Relaxed structures: R-3m KDyS2(0001) on P63/mmc MoTe2(0001)

6 cells of KDyS2(0001) on 8 of MoTe2(0001), with [1-100] along [11-20]; the film is strained by +1.9% and +1.9% in the plane and −1.2% along its normal. The learned potential PET-MAD placed the film on the substrate, for up to three pairs of terminations. DFT then relaxed up to 6 Å on each side of the interface, with the rest of the substrate held and the rest of the film rigid, and the same atoms of each slab alone.

The interface (18 Dy, 18 K, 32 Mo, 36 S and 64 Te atoms), relaxed in r2SCAN+rVV10:
168
Lattice="7.0916 0 0 0 12.2831 0 0 0 64" pbc="T T F"
Te 1.768 1.024 7.559
Te 5.314 1.024 7.559
Te 3.541 4.094 7.559
Te 7.087 4.094 7.559
Te 1.768 7.165 7.559
Te 5.314 7.165 7.559
Te 3.541 10.236 7.559
Te 7.087 10.236 7.559
Mo 3.539 2.048 9.348
Mo 7.085 2.048 9.348
Mo 1.766 5.119 9.348
Mo 5.312 5.119 9.348
Mo 3.539 8.19 9.348
Mo 7.085 8.19 9.348
Mo 1.766 11.26 9.348
Mo 5.312 11.26 9.348
Te 1.767 1.024 11.142
Te 5.313 1.024 11.142
Te 3.54 4.094 11.142
Te 7.086 4.094 11.142
Te 1.767 7.165 11.142
Te 5.313 7.165 11.142
Te 3.54 10.236 11.142
Te 7.086 10.236 11.142
Te 0 2.047 14.62
Te 3.546 2.047 14.62
Te 1.773 5.118 14.62
Te 5.319 5.118 14.62
Te 0 8.189 14.62
Te 3.546 8.189 14.62
Te 1.773 11.259 14.62
Te 5.319 11.259 14.62
Mo 1.773 1.024 16.416
Mo 5.319 1.024 16.416
Mo 0 4.094 16.416
Mo 3.546 4.094 16.416
Mo 1.773 7.165 16.416
Mo 5.319 7.165 16.416
Mo 0 10.236 16.416
Mo 3.546 10.236 16.416
Te 0 2.047 18.211
Te 3.546 2.047 18.211
Te 1.773 5.118 18.211
Te 5.319 5.118 18.211
Te 0 8.189 18.211
Te 3.546 8.189 18.211
Te 1.773 11.259 18.211
Te 5.319 11.259 18.211
Te 1.773 1.024 21.74
Te 5.319 1.024 21.74
Te 0 4.094 21.74
Te 3.546 4.094 21.74
Te 1.773 7.165 21.74
Te 5.319 7.165 21.74
Te 0 10.236 21.74
Te 3.546 10.236 21.74
Mo 0 2.047 23.535
Mo 3.546 2.047 23.535
Mo 1.773 5.118 23.535
Mo 5.319 5.118 23.535
Mo 0 8.189 23.535
Mo 3.546 8.189 23.535
Mo 1.773 11.259 23.535
Mo 5.319 11.259 23.535
Te 1.773 1.024 25.331
Te 5.319 1.024 25.331
Te 0 4.094 25.331
Te 3.546 4.094 25.331
Te 1.773 7.165 25.331
Te 5.319 7.165 25.331
Te 0 10.236 25.331
Te 3.546 10.236 25.331
Te 0.003 2.029 28.798
Te 3.567 2.03 28.787
Te 1.796 5.106 28.811
Te 5.333 5.119 28.79
Te 0.012 8.173 28.824
Te 3.568 8.174 28.814
Te 1.793 11.238 28.822
Te 5.335 11.232 28.802
Mo 1.796 1.031 30.586
Mo 5.318 0.989 30.596
Mo 3.591 4.067 30.591
Mo 7.085 4.086 30.584
Mo 5.327 7.14 30.619
Mo 1.8 7.162 30.607
Mo 0.001 10.225 30.613
Mo 3.584 10.212 30.614
Te 1.799 5.078 32.345
Te 3.566 2.033 32.393
Te 7.088 2.036 32.355
Te 5.338 5.095 32.411
Te 0.018 8.169 32.4
Te 3.562 8.172 32.419
Te 5.336 11.247 32.421
Te 1.798 11.268 32.362
K 1.364 1.884 35.577
K 1.242 6.043 35.611
K 1.247 10.045 35.596
S 6.052 1.895 37.434
S 2.471 3.957 37.422
S 2.473 12.116 37.427
S 6.028 5.999 37.472
S 2.466 8.041 37.451
S 6.032 10.078 37.469
Dy 3.698 1.896 38.834
Dy 0.097 3.94 38.886
Dy 3.685 5.99 38.856
Dy 0.091 8.039 38.916
Dy 3.687 10.085 38.857
Dy 0.098 12.134 38.888
S 1.322 1.897 40.327
S 4.832 3.936 40.329
S 1.312 5.985 40.343
S 4.826 8.038 40.348
S 1.313 10.09 40.345
S 4.833 12.14 40.33
K 6.027 1.896 42.456
K 2.482 3.943 42.456
K 6.027 5.99 42.456
K 2.482 8.038 42.456
K 6.027 10.085 42.456
K 2.482 12.132 42.456
S 3.663 1.897 44.594
S 0.117 3.944 44.594
S 3.663 5.991 44.594
S 0.117 8.038 44.594
S 3.663 10.085 44.594
S 0.117 12.132 44.594
Dy 1.3 1.896 46.047
Dy 4.846 3.943 46.047
Dy 1.3 5.991 46.047
Dy 4.846 8.038 46.047
Dy 1.3 10.085 46.047
Dy 4.846 12.132 46.047
S 6.027 1.896 47.501
S 2.482 3.943 47.501
S 6.027 5.99 47.501
S 2.482 8.037 47.501
S 6.027 10.084 47.501
S 2.482 12.132 47.501
K 3.663 1.896 49.639
K 0.118 3.943 49.639
K 3.663 5.99 49.639
K 0.118 8.038 49.639
K 3.663 10.085 49.639
K 0.118 12.132 49.639
S 1.278 1.897 51.758
S 4.865 3.944 51.755
S 1.278 5.991 51.758
S 4.865 8.038 51.755
S 1.278 10.085 51.758
S 4.865 12.132 51.755
Dy 6.003 1.891 53.249
Dy 2.505 3.941 53.189
Dy 6.003 5.986 53.249
Dy 2.505 8.035 53.189
Dy 6.003 10.08 53.249
Dy 2.505 12.129 53.189
S 3.651 1.896 54.652
S 0.135 3.942 54.696
S 3.651 5.991 54.652
S 0.135 8.036 54.696
S 3.651 10.085 54.652
S 0.135 12.131 54.696
K 1.329 1.893 56.511
K 1.329 5.987 56.511
K 1.329 10.081 56.511

The strained slab of R-3m KDyS2(0001) alone (18 Dy, 18 K and 36 S atoms), relaxed in r2SCAN+rVV10:
72
Lattice="7.0916 0 0 0 12.2831 0 0 0 34.56" pbc="T T F"
K 1.276 1.893 6.843
K 1.276 5.988 6.843
K 1.275 10.082 6.843
S 2.474 3.941 8.626
S 2.474 8.035 8.627
S 2.474 12.129 8.627
S 6.043 1.893 8.667
S 6.043 5.988 8.667
S 6.042 10.082 8.667
Dy 3.698 1.893 10.073
Dy 0.098 3.94 10.126
Dy 3.699 5.987 10.073
Dy 0.098 8.035 10.127
Dy 3.698 10.082 10.073
Dy 0.098 12.129 10.127
S 1.326 1.894 11.554
S 4.832 3.941 11.55
S 1.326 5.988 11.554
S 4.832 8.035 11.55
S 1.326 10.083 11.554
S 4.832 12.13 11.55
K 6.033 1.894 13.687
K 2.487 3.941 13.687
K 6.033 5.988 13.687
K 2.487 8.036 13.687
K 6.033 10.083 13.687
K 2.487 12.13 13.687
S 3.669 1.895 15.825
S 0.123 3.942 15.825
S 3.669 5.989 15.825
S 0.123 8.036 15.825
S 3.669 10.083 15.825
S 0.123 12.13 15.825
Dy 1.306 1.894 17.278
Dy 4.852 3.942 17.278
Dy 1.306 5.989 17.278
Dy 4.852 8.036 17.278
Dy 1.306 10.083 17.278
Dy 4.852 12.13 17.278
S 6.033 1.894 18.731
S 2.487 3.941 18.731
S 6.033 5.988 18.731
S 2.487 8.035 18.731
S 6.033 10.082 18.731
S 2.487 12.13 18.731
K 3.669 1.894 20.87
K 0.123 3.941 20.87
K 3.669 5.988 20.87
K 0.123 8.036 20.87
K 3.669 10.083 20.87
K 0.123 12.13 20.87
S 1.284 1.895 22.989
S 4.871 3.942 22.986
S 1.284 5.989 22.989
S 4.871 8.036 22.986
S 1.284 10.084 22.989
S 4.871 12.13 22.986
Dy 2.51 3.939 24.42
Dy 2.51 8.033 24.42
Dy 2.51 12.127 24.42
Dy 6.008 1.889 24.48
Dy 6.008 5.984 24.48
Dy 6.008 10.078 24.48
S 3.657 1.894 25.883
S 0.14 3.94 25.927
S 3.657 5.989 25.883
S 0.14 8.034 25.927
S 3.657 10.083 25.883
S 0.14 12.129 25.927
K 1.335 1.891 27.742
K 1.335 5.985 27.742
K 1.335 10.079 27.742
